Relaxed surfaces of KNd2Co2Si2 (I4/mmm)

Miller indices refer to the conventional cell with roughly a = 4.0 Å, c = 21.3 Å. A slab's termination, or an adsorbate's site, needn't be the most stable one. Unless it was free, the lattice is the bulk crystal's, which may come from another functional.

A (001) slab (2 Co, 1 K, 2 Nd and 2 Si atoms, net moment 0.9 μB), relaxed in r2SCAN+rVV10 with the first 4 atoms held:
7
Lattice="4.0037 0 0 0 4.0037 0 0 0 23.2628" pbc="T T F"
Co 2.002 0 9.972
Co 0 2.002 9.972
Si 0 0 11.1
Nd 2.002 2.002 12.165
Nd 0 0 7.789
Si 2.002 2.002 8.832
K 0 0 15.465

A (101) slab (6 Co, 3 K, 6 Nd and 6 Si atoms, net moment 2.2 μB), relaxed in r2SCAN+rVV10 with the first 7 atoms held:
21
Lattice="4.0037 0 0 -2.0018 11.2012 0 0 0 26.5943" pbc="T T F"
K 2.002 10.486 11.719
Si 0 3.597 12.503
Co 2.002 4.706 12.704
Nd 0 6.863 13.096
Nd 2.002 2.191 14.282
Co 0 4.348 14.674
Si 2.002 5.458 14.875
K 0 1.109 7.186
Si 0 4.32 8.523
Nd 0 7.211 8.908
Co 2.002 5.26 8.953
Nd 2.002 2.897 10.364
Co 0 5.074 10.751
Si 2.002 6.225 10.978
K 2.002 9.993 16.094
Si 0 2.828 16.403
Co 2.002 3.975 16.618
Nd 0 6.165 17.044
Co 0 3.812 18.415
Nd 2.002 1.925 18.553
Si 2.002 4.777 18.846

A (102) slab (12 Co, 6 K, 12 Nd and 12 Si atoms, net moment 3.3 μB), relaxed in r2SCAN+rVV10 with the first 16 atoms held:
42
Lattice="4.0037 0 0 0 23.4511 0 0 0 26.4648" pbc="T T F"
Nd 2.002 16.915 11.159
Nd 0 12.11 11.543
Si 0 1.386 11.907
Co 2.002 2.445 12.292
K 2.002 8.308 12.292
Co 2.002 14.171 12.292
Si 0 15.23 12.677
Nd 0 4.506 13.04
Nd 2.002 23.152 13.425
Si 2.002 12.428 13.788
Co 0 1.762 14.173
Co 0 13.487 14.173
K 0 19.35 14.173
Si 2.002 2.821 14.558
Nd 2.002 15.548 14.922
Nd 0 10.743 15.306
Nd 0 14.065 7.714
Si 0 2.817 8.122
K 2.002 10.081 8.177
Co 2.002 3.646 8.724
Co 2.002 15.633 8.77
Si 0 16.695 8.9
Nd 0 5.59 9.006
K 0 20.206 9.315
Nd 2.002 1.073 9.646
Si 2.002 13.761 10.028
Co 0 14.861 10.407
Co 0 3.152 10.459
Si 2.002 4.248 10.869
Si 0 23.41 15.596
Co 2.002 1.055 16.006
Co 2.002 12.797 16.058
Si 0 13.897 16.437
Nd 0 3.134 16.819
K 2.002 7.452 17.15
Nd 2.002 22.068 17.459
Si 2.002 10.962 17.565
Co 0 0.56 17.741
Co 0 12.025 17.694
Si 2.002 1.389 18.343
K 0 17.577 18.288
Nd 2.002 13.593 18.751

A (107) slab (10 Co, 5 K, 10 Nd and 10 Si atoms, net moment 2.9 μB), relaxed in r2SCAN+rVV10 with the first 15 atoms held:
35
Lattice="4.0037 0 0 -2.0018 17.8275 0 0 0 29.4401" pbc="T T F"
Co 2.002 3.407 12.111
K 2.002 11.533 12.73
Co 0 1.833 13.349
Si 2.002 17.39 13.7
Nd 0 4.762 13.835
Nd 0 15.158 14.101
Si 2.002 2.53 14.235
Co 2.002 0.26 14.586
K 2.002 8.386 15.205
Co 2.002 16.513 15.824
Si 2.002 14.243 16.175
Nd 0 1.615 16.31
Nd 0 12.011 16.576
Si 0 17.21 16.71
Co 0 14.94 17.061
K 0 0.301 7.6
Si 0 5.95 8.763
Nd 2.002 3.692 9.147
Co 2.002 6.329 9.719
K 2.002 14.666 10.092
Co 0 4.973 10.931
Nd 0 7.825 10.983
Si 0 2.702 11.212
Nd 2.002 0.465 11.599
Si 2.002 5.686 11.852
K 2.002 4.995 18.166
Co 2.002 13.447 18.305
Si 2.002 11.168 18.583
Nd 2.002 16.373 18.787
Si 0 14.196 19.241
Nd 0 9.063 19.487
Co 0 11.923 19.476
Co 2.002 10.593 20.728
Nd 2.002 13.233 21.275
Si 0 10.984 21.673

A (107) slab (16 Co, 8 K, 16 Nd and 16 Si atoms, net moment 6 μB), relaxed in r2SCAN+rVV10 with the first 15 atoms held:
56
Lattice="4.0037 0 0 -2.0018 17.8275 0 0 0 36.8652" pbc="T T F"
Co 2.002 16.513 15.824
Si 2.002 14.243 16.175
Nd 0 1.615 16.31
Nd 0 12.011 16.576
Si 0 17.21 16.71
Co 0 14.94 17.061
K 2.002 5.24 17.68
Co 2.002 13.366 18.299
Si 2.002 11.096 18.65
Nd 2.002 16.295 18.785
Nd 0 8.864 19.051
Si 0 14.063 19.185
Co 0 11.793 19.536
K 2.002 2.093 20.155
Co 2.002 10.22 20.774
K 0 0.46 7.563
Si 0 6.024 8.887
Nd 2.002 3.786 9.216
Co 2.002 6.402 9.863
K 2.002 14.808 10.056
Co 0 5.047 11.051
Nd 0 7.889 11.09
Si 0 2.777 11.257
Nd 2.002 0.527 11.608
Si 2.002 5.742 12.001
Co 2.002 3.453 12.178
K 2.002 11.659 12.644
Co 0 1.863 13.351
Si 2.002 17.414 13.703
Nd 0 4.757 13.984
Nd 0 15.17 14.093
Si 2.002 2.527 14.262
Co 2.002 0.263 14.582
K 2.002 8.39 14.982
Si 2.002 7.958 21.112
Nd 2.002 13.142 21.286
Nd 0 5.735 21.466
Si 0 10.909 21.657
Co 0 8.639 21.998
K 0 16.65 23.05
Co 2.002 7.07 23.236
Si 2.002 4.82 23.515
Nd 2.002 10.009 23.725
Nd 0 2.613 23.87
Si 0 7.785 24.113
Co 0 5.502 24.437
Co 2.002 4.003 25.64
K 0 13.25 25.812
Si 2.002 1.717 25.886
Nd 2.002 6.933 26.179
Si 0 4.746 26.593
Co 0 2.478 26.788
Nd 2.002 17.461 26.878
Co 2.002 1.182 28.051
Nd 2.002 3.806 28.621
Si 0 1.59 29.007

A (103) slab (8 Co, 4 K, 8 Nd and 8 Si atoms, net moment 3.3 μB), relaxed in r2SCAN+rVV10 with the first 12 atoms held:
28
Lattice="4.0037 0 0 -2.0018 12.5509 0 0 0 28.9434" pbc="T T F"
Co 2.002 2.923 11.835
Nd 2.002 0.04 12.544
K 2.002 8.719 12.714
Nd 0 4.848 12.884
Co 0 1.965 13.593
Si 2.002 2.955 14.132
Si 0 0.017 14.811
Co 2.002 1.007 15.351
Nd 0 10.675 16.059
K 2.002 6.804 16.229
Nd 0 2.932 16.4
Co 0 0.049 17.108
Si 0 3.95 7.755
Co 2.002 4.671 8.484
K 2.002 10.708 8.833
Nd 2.002 2.02 9.001
Nd 0 6.537 9.076
Co 0 3.904 10.128
Si 2.002 4.918 10.701
Si 0 1.929 11.286
Si 2.002 1.044 17.658
Si 2.002 10.605 18.243
Co 0 11.619 18.816
Nd 0 0.952 19.942
Nd 0 8.986 19.868
K 2.002 4.815 20.11
Co 2.002 10.853 20.46
Si 0 11.573 21.189

A (104) slab (14 Co, 7 K, 14 Nd and 14 Si atoms, net moment 4.6 μB), relaxed in r2SCAN+rVV10 with the first 18 atoms held:
49
Lattice="4.0037 0 0 0 27.2453 0 0 0 28.2218" pbc="T T F"
Nd 2.002 26.4 12.012
Si 0 16.639 12.344
Si 2.002 13.639 12.639
Nd 0 3.878 12.97
Co 0 0.928 13.301
K 2.002 7.739 13.301
Co 0 14.551 13.301
Nd 0 11.6 13.632
Si 2.002 1.84 13.964
Si 0 26.085 14.258
Nd 2.002 16.324 14.59
Co 2.002 13.374 14.921
K 0 20.185 14.921
Co 2.002 26.997 14.921
Nd 2.002 24.046 15.251
Si 0 14.286 15.583
Si 2.002 11.285 15.878
Nd 0 1.525 16.209
Si 0 3.662 7.767
K 0 25.064 8.136
Co 2.002 4.283 8.583
Nd 2.002 1.575 8.75
Si 2.002 16.021 9.327
Nd 0 6.055 9.412
K 2.002 10.173 9.678
Co 0 3.309 10.112
Co 0 16.658 10.124
Nd 0 13.966 10.367
Si 2.002 4.231 10.813
Nd 2.002 18.453 10.931
Si 0 1.2 11.014
K 0 22.544 11.526
Co 2.002 2.113 11.688
Co 2.002 15.719 11.684
Co 0 12.203 16.534
Co 0 25.844 16.533
K 2.002 5.261 17.095
Si 2.002 26.774 17.21
Nd 0 9.47 17.292
Si 0 23.734 17.422
Nd 2.002 13.957 17.857
Co 2.002 11.261 18.096
Co 2.002 24.677 18.099
K 0 17.77 18.538
Si 0 11.902 18.893
Nd 2.002 21.95 18.866
Nd 0 26.446 19.447
Co 0 23.744 19.652
Si 2.002 24.386 20.457

A (110) slab (16 Co, 8 K, 16 Nd and 16 Si atoms, net moment 11.6 μB), relaxed in r2SCAN+rVV10 with the first 24 atoms held:
56
Lattice="5.662 0 0 0 22.0417 0 0 0 26.8841" pbc="T T F"
K 2.831 0 12.027
Nd 0 3.318 12.027
Si 2.831 4.383 12.027
Si 0 6.638 12.027
Nd 2.831 7.703 12.027
K 0 11.021 12.027
Nd 2.831 14.339 12.027
Si 0 15.404 12.027
Si 2.831 17.659 12.027
Nd 0 18.724 12.027
Co 1.416 5.51 13.442
Co 4.247 5.51 13.442
Co 1.416 16.531 13.442
Co 4.247 16.531 13.442
K 0 0 14.858
Nd 2.831 3.318 14.858
Si 0 4.383 14.858
Si 2.831 6.638 14.858
Nd 0 7.703 14.858
K 2.831 11.021 14.858
Nd 0 14.339 14.858
Si 2.831 15.404 14.858
Si 0 17.659 14.858
Nd 2.831 18.724 14.858
Co 1.416 5.51 7.89
Co 4.247 5.51 7.89
K 2.831 11.377 8.62
K 0 21.685 8.62
Nd 0 14.798 8.887
Nd 2.831 18.264 8.887
Nd 2.831 3.451 9.096
Nd 0 7.57 9.096
Si 0 4.395 9.222
Si 2.831 6.625 9.222
Si 2.831 15.286 9.234
Si 0 17.777 9.234
Co 1.416 16.531 10.597
Co 4.247 16.531 10.597
Co 1.416 5.51 10.659
Co 4.247 5.51 10.659
Co 1.416 16.531 16.225
Co 4.247 16.531 16.225
Co 1.416 5.51 16.287
Co 4.247 5.51 16.287
Si 2.831 4.265 17.65
Si 0 6.756 17.65
Si 0 15.416 17.662
Si 2.831 17.646 17.662
Nd 2.831 14.472 17.788
Nd 0 18.591 17.788
Nd 0 3.778 17.997
Nd 2.831 7.243 17.997
K 2.831 0.356 18.264
K 0 10.664 18.264
Co 1.416 16.531 18.994
Co 4.247 16.531 18.994

A (101) slab (6 Co, 3 K, 6 Nd and 6 Si atoms, net moment 1.7 μB), relaxed in r2SCAN+rVV10:
21
Lattice="4.0037 0 0 -2.0018 11.2012 0 0 0 26.1917" pbc="T T F"
Nd 2.002 3.818 7.69
K 2.002 10.186 8.427
Co 0 5.552 8.549
Si 2.002 6.597 8.558
Si 0 3.83 9.979
Co 2.002 4.948 10.272
Nd 0 7.088 10.801
Nd 2.002 2.237 11.517
Co 0 4.443 12.175
Si 2.002 5.561 12.473
K 2.002 9.77 13.096
Si 0 2.778 13.719
Co 2.002 3.896 14.017
Nd 0 6.102 14.675
Nd 2.002 1.251 15.391
Co 0 3.391 15.92
Si 2.002 4.509 16.213
Si 0 1.742 17.634
Co 2.002 2.787 17.642
K 2.002 9.354 17.765
Nd 0 4.521 18.502

A (112) slab (10 Co, 5 K, 10 Nd and 10 Si atoms, net moment 4.9 μB), relaxed in r2SCAN+rVV10 with the first 11 atoms held:
35
Lattice="5.662 0 0 0 11.3786 0 0 0 28.7091" pbc="T T F"
Nd 0 1.101 12.438
Si 2.831 2.132 12.703
Si 0 4.316 13.264
Nd 2.831 5.347 13.529
Co 1.416 2.872 14.355
Co 4.247 2.872 14.355
K 0 8.561 14.355
Nd 2.831 0.396 15.18
Si 0 1.428 15.445
Si 2.831 3.612 16.006
Nd 0 4.643 16.271
Si 0 5.741 7.784
K 0 9.912 7.908
Nd 2.831 6.515 7.971
Co 1.294 4.386 9.021
Co 4.368 4.386 9.021
Nd 2.831 2.022 9.621
Si 0 2.828 10.025
Si 2.831 5.044 10.562
Nd 0 6.132 10.828
K 2.831 9.453 11.231
Co 1.42 3.582 11.646
Co 4.242 3.582 11.646
Co 1.42 2.162 17.063
Co 4.242 2.162 17.063
K 2.831 7.669 17.478
Nd 0 10.991 17.881
Si 2.831 0.7 18.147
Si 0 2.916 18.684
Nd 2.831 3.722 19.088
Co 1.294 1.358 19.688
Co 4.368 1.358 19.688
Nd 2.831 10.607 20.738
K 0 7.211 20.801
Si 0 0.003 20.925

A (301) slab (18 Co, 9 K, 18 Nd and 18 Si atoms, net moment 6.6 μB), relaxed in r2SCAN+rVV10 with the first 21 atoms held:
63
Lattice="4.0037 0 0 -2.0018 33.123 0 0 0 27.148" pbc="T T F"
Nd 0 14.071 11.776
Co 2.002 16.259 11.909
Si 0 17.384 11.977
K 0 21.759 12.242
Si 0 26.135 12.507
Co 2.002 27.26 12.575
Nd 0 29.448 12.707
Nd 2.002 2.949 13.108
Co 0 5.137 13.241
Si 2.002 6.263 13.309
K 2.002 10.638 13.574
Si 2.002 15.013 13.839
Co 0 16.138 13.907
Nd 2.002 18.326 14.04
Nd 2.002 24.95 14.441
Co 0 27.139 14.573
Si 2.002 28.264 14.641
K 2.002 32.639 14.906
Si 0 3.891 15.171
Co 2.002 5.016 15.239
Nd 0 7.205 15.372
Nd 0 14.87 7.584
K 0 22.152 7.799
Si 0 17.748 7.969
Co 2.002 16.705 8.147
Nd 0 29.108 8.414
Si 0 26.213 8.502
Co 2.002 27.244 8.794
Nd 2.002 3.808 8.887
K 2.002 10.399 8.869
Si 2.002 6.673 9.329
Co 0 5.613 9.49
Si 2.002 15.256 9.864
Co 0 16.403 9.922
Nd 2.002 18.645 10.079
K 2.002 32.914 10.368
Nd 2.002 25.101 10.492
Co 0 27.35 10.584
Si 2.002 28.51 10.657
Si 0 4.127 11.186
Co 2.002 5.288 11.253
Nd 0 7.523 11.446
Nd 0 13.752 15.702
Co 2.002 15.988 15.895
Si 0 17.148 15.962
Si 0 25.888 16.491
Co 2.002 27.049 16.564
Nd 0 29.297 16.656
K 0 21.485 16.78
Nd 2.002 2.63 17.069
Co 0 4.872 17.226
Si 2.002 6.019 17.284
Co 0 15.663 17.658
Si 2.002 14.603 17.819
K 2.002 10.876 18.279
Nd 2.002 17.467 18.261
Co 0 27.155 18.354
Si 2.002 28.186 18.646
Nd 2.002 25.291 18.734
Co 2.002 4.57 19.001
Si 0 3.527 19.179
K 2.002 32.246 19.349
Nd 0 6.406 19.564

A (105) slab (16 Co, 8 K, 16 Nd and 16 Si atoms, net moment 3.1 μB), relaxed in r2SCAN+rVV10 with the first 14 atoms held:
56
Lattice="4.0037 0 0 0 29.7753 0 0 0 27.449" pbc="T T F"
Co 0 0.042 12.984
Nd 0 3.01 12.976
Co 2.002 14.929 12.984
Nd 2.002 17.898 12.976
Si 2.002 0.876 13.741
K 2.002 6.812 13.725
Si 2.002 12.749 13.708
Si 0 15.764 13.741
K 0 21.7 13.725
Si 0 27.637 13.708
Nd 0 10.615 14.473
Co 0 13.583 14.465
Nd 2.002 25.502 14.473
Co 2.002 28.471 14.465
K 2.002 12.404 7.514
Si 0 3.115 7.77
Si 2.002 18.258 7.78
Nd 2.002 0.968 8.541
Nd 0 16.074 8.525
Co 2.002 3.67 8.635
Co 0 18.782 8.659
Nd 0 5.4 9.578
Nd 2.002 20.451 9.688
Co 0 2.595 10.097
Co 2.002 17.638 10.068
K 0 24.57 10.208
K 2.002 9.486 10.577
Si 0 0.421 10.72
Si 2.002 15.447 10.737
Si 2.002 3.496 10.849
Si 0 18.478 10.869
Co 2.002 1.299 11.512
Nd 0 13.305 11.491
Co 0 16.276 11.504
Nd 2.002 28.122 11.517
Nd 0 0.391 15.932
Co 2.002 12.236 15.945
Co 0 27.213 15.937
Nd 2.002 15.208 15.958
Si 2.002 10.035 16.58
Si 0 25.017 16.6
Si 0 13.066 16.712
Si 2.002 28.092 16.729
K 0 19.026 16.872
K 2.002 3.942 17.241
Co 0 10.874 17.381
Co 2.002 25.918 17.352
Nd 0 8.062 17.761
Nd 2.002 23.113 17.871
Co 2.002 9.731 18.79
Co 0 24.843 18.814
Nd 2.002 12.439 18.924
Nd 0 27.544 18.908
Si 0 10.254 19.669
Si 2.002 25.397 19.679
K 0 16.109 19.935

A (100) slab (12 Co, 6 K, 12 Nd and 12 Si atoms, net moment 4.4 μB), relaxed in r2SCAN+rVV10 with the first 14 atoms held:
42
Lattice="4.0037 0 0 0 22.0417 0 0 0 25.5692" pbc="T T F"
K 0 0 11.784
Si 0 4.383 11.784
Co 2.002 5.51 11.784
Nd 0 7.703 11.784
Nd 0 14.339 11.784
Co 2.002 16.531 11.784
Si 0 17.659 11.784
Nd 2.002 3.318 13.786
Co 0 5.51 13.786
Si 2.002 6.638 13.786
K 2.002 11.021 13.786
Si 2.002 15.404 13.786
Co 0 16.531 13.786
Nd 2.002 18.724 13.786
K 0 0 7.332
Nd 0 7.111 7.52
Nd 0 14.931 7.52
Si 0 4.227 7.779
Si 0 17.814 7.779
Co 2.002 5.271 8.01
Co 2.002 16.77 8.01
K 2.002 11.021 9.241
Nd 2.002 3.23 9.828
Co 0 5.482 9.792
Si 2.002 6.646 9.795
Si 2.002 15.396 9.795
Co 0 16.56 9.792
Nd 2.002 18.812 9.828
Nd 0 7.791 15.741
Nd 0 14.251 15.741
Si 0 4.375 15.774
Co 2.002 5.539 15.777
Co 2.002 16.503 15.777
Si 0 17.666 15.774
K 0 0 16.328
Co 0 5.749 17.559
Co 0 16.292 17.559
Si 2.002 6.794 17.79
Si 2.002 15.248 17.79
Nd 2.002 3.91 18.049
Nd 2.002 18.131 18.049
K 2.002 11.021 18.238

A (105) slab (8 Co, 4 K, 8 Nd and 8 Si atoms, net moment 2.2 μB), relaxed in r2SCAN+rVV10 with the first 7 atoms held:
28
Lattice="4.0037 0 0 -2.0018 14.8877 0 0 0 27.449" pbc="T T F"
Co 0 0.042 12.984
Nd 0 3.01 12.976
Si 2.002 0.876 13.741
K 2.002 6.812 13.725
Si 2.002 12.749 13.708
Nd 0 10.615 14.473
Co 0 13.583 14.465
K 2.002 12.435 7.511
Si 0 3.402 7.773
Nd 2.002 1.217 8.528
Co 2.002 3.925 8.652
Nd 0 5.593 9.68
Co 0 2.786 10.058
K 2.002 9.577 10.625
Si 0 0.586 10.737
Si 2.002 3.616 10.863
Co 2.002 1.412 11.51
Nd 0 13.326 11.487
Nd 0 0.361 15.933
Co 2.002 12.295 15.941
Si 2.002 10.101 16.599
Si 0 13.157 16.718
K 2.002 3.969 17.241
Co 0 10.98 17.363
Nd 0 8.181 17.851
Co 2.002 9.89 18.813
Nd 2.002 12.598 18.903
Si 0 10.444 19.681

A (111) slab (16 Co, 8 K, 16 Nd and 16 Si atoms, net moment 11.8 μB), relaxed in r2SCAN+rVV10 with the first 23 atoms held:
56
Lattice="5.662 0 0 -2.831 22.2227 0 0 0 26.3691" pbc="T T F"
Si 2.831 17.154 11.011
Nd 0 18.21 11.147
K 2.831 21.501 11.569
Nd 2.831 2.57 11.992
Si 0 3.626 12.128
Co -1.416 15.856 12.271
Co 1.416 15.856 12.271
Si 2.831 5.862 12.415
Nd 0 6.919 12.551
K 2.831 10.21 12.973
Nd 0 13.501 13.396
Si 2.831 14.557 13.532
Co 1.416 4.564 13.675
Co 4.247 4.564 13.675
Si 0 16.793 13.819
Nd 2.831 17.85 13.955
K 0 21.141 14.377
Nd 0 2.209 14.8
Si 2.831 3.265 14.936
Co -1.416 15.495 15.079
Co 1.416 15.495 15.079
Si 0 5.502 15.223
Nd 2.831 6.558 15.358
Nd 0 14.729 7.553
Si 2.831 15.139 7.979
Nd 2.831 18.129 7.975
K 0 21.562 8.144
Co 1.414 5.271 8.168
Co 4.248 5.271 8.168
Si 0 17.612 8.266
Nd 0 3.079 9.1
Si 2.831 3.997 9.348
K 0 10.498 9.333
Co -1.414 16.205 9.469
Co 1.414 16.205 9.469
Si 0 6.218 9.633
Nd 2.831 7.151 9.634
Nd 2.831 13.816 10.61
Si 0 14.889 10.732
Co 1.414 4.919 10.914
Co 4.248 4.919 10.914
Nd 2.831 13.235 16.316
Si 0 14.188 16.33
K 0 9.892 16.411
Co 1.412 4.189 16.491
Co 4.25 4.189 16.491
Si 2.831 16.398 16.631
Nd 0 17.324 16.867
Si 0 2.759 17.683
Co -1.411 15.123 17.824
Co 1.411 15.123 17.824
K 2.831 21.051 17.799
Nd 2.831 2.224 17.933
Si 2.831 5.226 18.009
Nd 0 5.622 18.459
K 2.831 8.503 19.477

A (116) slab (10 Co, 5 K, 10 Nd and 10 Si atoms, net moment 3.7 μB), relaxed in r2SCAN+rVV10 with the first 9 atoms held:
35
Lattice="5.662 0 0 0 13.9137 0 0 0 25.3958" pbc="T T F"
Si 2.831 8.745 10.889
Si 0 10.531 12.265
Nd 2.831 6.173 12.481
K 2.831 1.817 12.698
Co 1.416 8.774 12.698
Co 4.247 8.774 12.698
Nd 2.831 11.375 12.915
Si 0 7.017 13.131
Si 2.831 8.803 14.507
K 2.831 5.827 7.597
Si 0 0.117 7.861
Nd 2.831 9.943 8.015
Nd 2.831 0.735 8.295
Co 1.286 12.285 8.446
Co 4.376 12.285 8.446
Si 0 10.437 8.722
K 0 3.45 9.852
Si 2.831 12.274 10.106
Nd 0 7.867 10.225
Co 1.42 10.493 10.5
Co 4.242 10.493 10.5
Nd 0 13.156 10.813
Nd 0 4.392 14.583
Co 1.42 7.054 14.896
Co 4.242 7.054 14.896
Nd 0 9.681 15.171
Si 2.831 5.274 15.29
K 0 0.184 15.544
Si 0 7.11 16.674
Co 1.286 5.263 16.95
Co 4.376 5.263 16.95
Nd 2.831 2.899 17.101
Nd 2.831 7.604 17.381
Si 0 3.517 17.535
K 2.831 11.721 17.799

A (312) slab (18 Co, 9 K, 18 Nd and 18 Si atoms, net moment 9 μB), relaxed in r2SCAN+rVV10 with the first 25 atoms held:
63
Lattice="11.3786 0 0 -2.8175 12.3433 0 0 0 27.3806" pbc="T T F"
Nd 1.805 4.308 11.553
Si 1.428 10.715 11.675
Si 5.02 5.042 11.932
Nd 4.643 11.449 12.054
Co 4.281 2.925 12.433
K 9.266 6.011 12.433
Co 2.872 9.097 12.433
Nd 2.509 0.573 12.811
Si 2.132 6.98 12.933
Si 5.725 1.307 13.19
Nd 5.347 7.714 13.312
K 9.97 2.276 13.69
Co 3.576 5.362 13.69
Co 2.167 11.533 13.69
Nd 0.396 9.181 14.069
Si 2.837 3.245 14.191
Si 3.612 9.915 14.448
Nd 6.052 3.979 14.569
Co 4.281 1.626 14.948
Co 2.872 7.798 14.948
K 7.857 10.884 14.948
Nd 1.101 5.446 15.327
Si 0.723 11.853 15.448
Si 4.316 6.18 15.706
Nd 6.756 0.244 15.827
K 7.227 1.278 6.539
Nd 3.063 3.282 7.728
Si 5.897 3.819 8.167
K 9.874 4.821 8.33
Co 5.082 1.819 8.863
Co 3.255 8.222 8.88
Nd 0.862 11.734 8.883
Si 2.752 5.922 9.167
Nd 5.7 6.547 9.268
Si 6.466 0.12 9.446
Co 4.281 4.239 9.892
Co 2.916 10.402 10.004
K 7.993 10.319 10.124
Si 3.504 2.085 10.43
Nd 1.007 8.029 10.352
Nd 6.814 2.857 10.841
Si 4.347 8.775 10.756
Co 4.987 0.483 11.2
Co 3.585 6.661 11.218
Co 3.575 4.068 16.18
Co 2.159 10.234 16.162
Nd 1.748 1.694 16.539
Si 1.397 8.12 16.625
Si 5.058 2.466 16.951
Nd 4.737 8.866 17.029
K 9.129 6.576 17.257
Co 2.828 6.493 17.376
Co 4.28 0.312 17.488
Si 2.096 4.431 17.935
Nd 0.044 10.348 18.113
Si 2.992 10.973 18.213
Co 3.479 2.732 18.517
Nd 4.882 5.161 18.498
Co 2.489 8.672 18.501
K 7.248 12.073 19.051
Si 2.664 0.732 19.214
Nd 5.498 1.269 19.653
K 1.334 3.274 20.841

A (211) slab (14 Co, 7 K, 14 Nd and 14 Si atoms, net moment 10 μB), relaxed in r2SCAN+rVV10 with the first 18 atoms held:
49
Lattice="8.9525 0 0 2.6857 11.0571 0 0 0 27.6974" pbc="T T F"
Si 4.476 6.978 11.704
Co 8.952 5.855 11.795
Nd 4.476 3.67 11.973
Nd 7.162 8.112 12.51
Co 2.686 5.927 12.688
Si 7.162 4.804 12.779
K 7.162 0.435 13.134
Si 9.848 7.123 13.489
Co 5.371 6 13.58
Nd 9.848 3.815 13.758
Nd 3.581 8.257 14.295
Co 8.057 6.072 14.472
Si 3.581 4.949 14.564
K 3.581 0.58 14.918
Si 6.267 7.268 15.273
Co 1.79 6.145 15.365
Nd 6.267 3.96 15.542
Nd 8.952 8.402 16.079
K 2.641 9.951 6.9
Nd 2.532 3.873 8.183
Si 2.549 6.791 8.153
Co 7.486 5.317 8.413
Nd 5.401 7.388 8.725
K 5.386 0.542 8.868
Si 5.418 4.418 9.201
Co 9.824 5.679 9.176
Co 3.582 5.682 9.978
Si 8.059 6.846 9.987
Nd 8.059 3.446 10.245
Nd 10.767 8.012 10.749
K 1.846 0.204 10.853
Co 6.266 5.78 10.934
Si 1.775 4.649 11
Co 4.475 6.213 16.219
Si 8.955 5.061 16.352
Co 7.163 6.273 17.099
Si 2.718 7.426 17.053
Nd 2.666 4.057 17.288
K 8.523 0.816 17.379
Nd 5.408 8.616 17.814
Si 5.371 5.207 18.042
Co 9.852 6.391 18.041
Co 3.637 6.408 18.899
Si 8.01 7.58 18.852
Nd 8.048 4.649 19.302
Co 5.981 6.703 19.615
Si 1.892 5.303 19.85
Nd 10.821 8.197 19.84
K 4.401 3.989 21.179

A (211) slab (20 Co, 10 K, 20 Nd and 20 Si atoms, net moment 12.6 μB), relaxed in r2SCAN+rVV10 with the first 18 atoms held:
70
Lattice="8.9525 0 0 2.6857 11.0571 0 0 0 33.0513" pbc="T T F"
Nd 3.581 8.257 14.295
Co 8.057 6.072 14.472
Si 3.581 4.949 14.564
K 3.581 0.58 14.918
Si 6.267 7.268 15.273
Co 1.79 6.145 15.365
Nd 6.267 3.96 15.542
Nd 8.952 8.402 16.079
Si 8.952 5.094 16.348
Co 4.476 6.217 16.257
K 8.952 0.725 16.703
Co 7.162 6.29 17.149
Si 2.686 7.413 17.058
Nd 2.686 4.104 17.327
Nd 5.371 8.547 17.864
Co 9.848 6.362 18.042
Si 5.371 5.239 18.133
K 5.371 0.87 18.488
K 2.641 9.939 6.94
Nd 2.517 3.851 8.214
Si 2.545 6.767 8.165
Co 7.483 5.291 8.446
Nd 5.405 7.356 8.741
K 5.37 0.605 8.795
Si 5.414 4.391 9.225
Co 9.824 5.658 9.204
Co 3.572 5.667 9.995
Si 8.06 6.801 10.035
Nd 8.056 3.436 10.281
Nd 10.759 7.997 10.751
K 1.872 0.186 10.875
Si 1.769 4.637 11.035
Co 6.263 5.756 10.96
Si 4.469 6.992 11.693
Co 8.961 5.84 11.867
Nd 4.472 3.647 11.985
Nd 7.144 8.132 12.518
Co 2.678 5.925 12.701
Si 7.159 4.78 12.822
K 7.132 0.379 12.955
Si 9.847 7.145 13.504
Co 5.359 6.007 13.579
Nd 9.851 3.785 13.792
Si 8.057 7.568 18.838
Co 3.579 6.428 18.927
Nd 8.059 4.227 19.101
Nd 10.738 8.712 19.636
Co 6.276 6.499 19.816
Si 1.79 5.359 19.894
K 1.781 1.026 20.59
Si 4.476 7.718 20.588
Co 8.96 6.57 20.7
Nd 4.493 4.345 20.849
Nd 7.163 8.818 21.442
Co 2.685 6.636 21.547
Si 7.16 5.485 21.681
Co 5.362 6.696 22.424
Si 9.882 7.835 22.392
Nd 9.818 4.476 22.615
K 6.708 1.212 22.751
Nd 3.612 9.006 23.174
Si 3.583 5.612 23.349
Co 8.065 6.791 23.383
Co 1.845 6.795 24.23
Si 6.217 7.977 24.198
Nd 6.257 5.044 24.62
Co 4.187 7.08 24.952
Si 9.058 5.69 25.189
Nd 9.037 8.578 25.192
K 2.609 4.253 26.423

A (114) slab (10 Co, 5 K, 10 Nd and 10 Si atoms, net moment 4.8 μB), relaxed in r2SCAN+rVV10 with the first 11 atoms held:
35
Lattice="5.662 0 0 2.831 12.3902 0 0 0 27.6355" pbc="T T F"
Si 2.831 11.114 11.786
K 5.662 5.922 12.301
Si 2.831 0.729 12.816
Nd 5.662 1.677 13.303
Co 4.247 11.47 13.56
Co 7.078 11.47 13.56
Nd 2.831 8.873 13.817
Si 5.662 9.82 14.304
K 2.831 4.628 14.819
Si 2.831 11.826 15.334
Nd 2.831 0.383 15.821
Si 2.831 3.318 7.793
Nd 5.662 4.02 8.154
Co 1.538 1.72 8.706
Co 4.124 1.72 8.706
Nd 2.831 11.702 8.759
K 2.831 7.183 8.986
Si 5.662 12.362 9.345
Si 5.662 2.02 10.354
Nd 2.831 3.028 10.844
Co 1.414 0.357 11.084
Co 4.248 0.357 11.084
Nd 5.662 10.115 11.289
Co 4.241 10.175 16.045
Co 7.083 10.175 16.045
Nd 5.662 7.524 16.267
Si 2.831 8.523 16.793
Si 5.662 10.533 17.797
K 5.662 3.298 18.159
Nd 2.831 11.285 18.322
Co 4.362 8.799 18.469
Co 6.962 8.799 18.469
Nd 2.831 6.453 18.893
Si 5.662 7.124 19.285
K 5.662 9.759 21.279
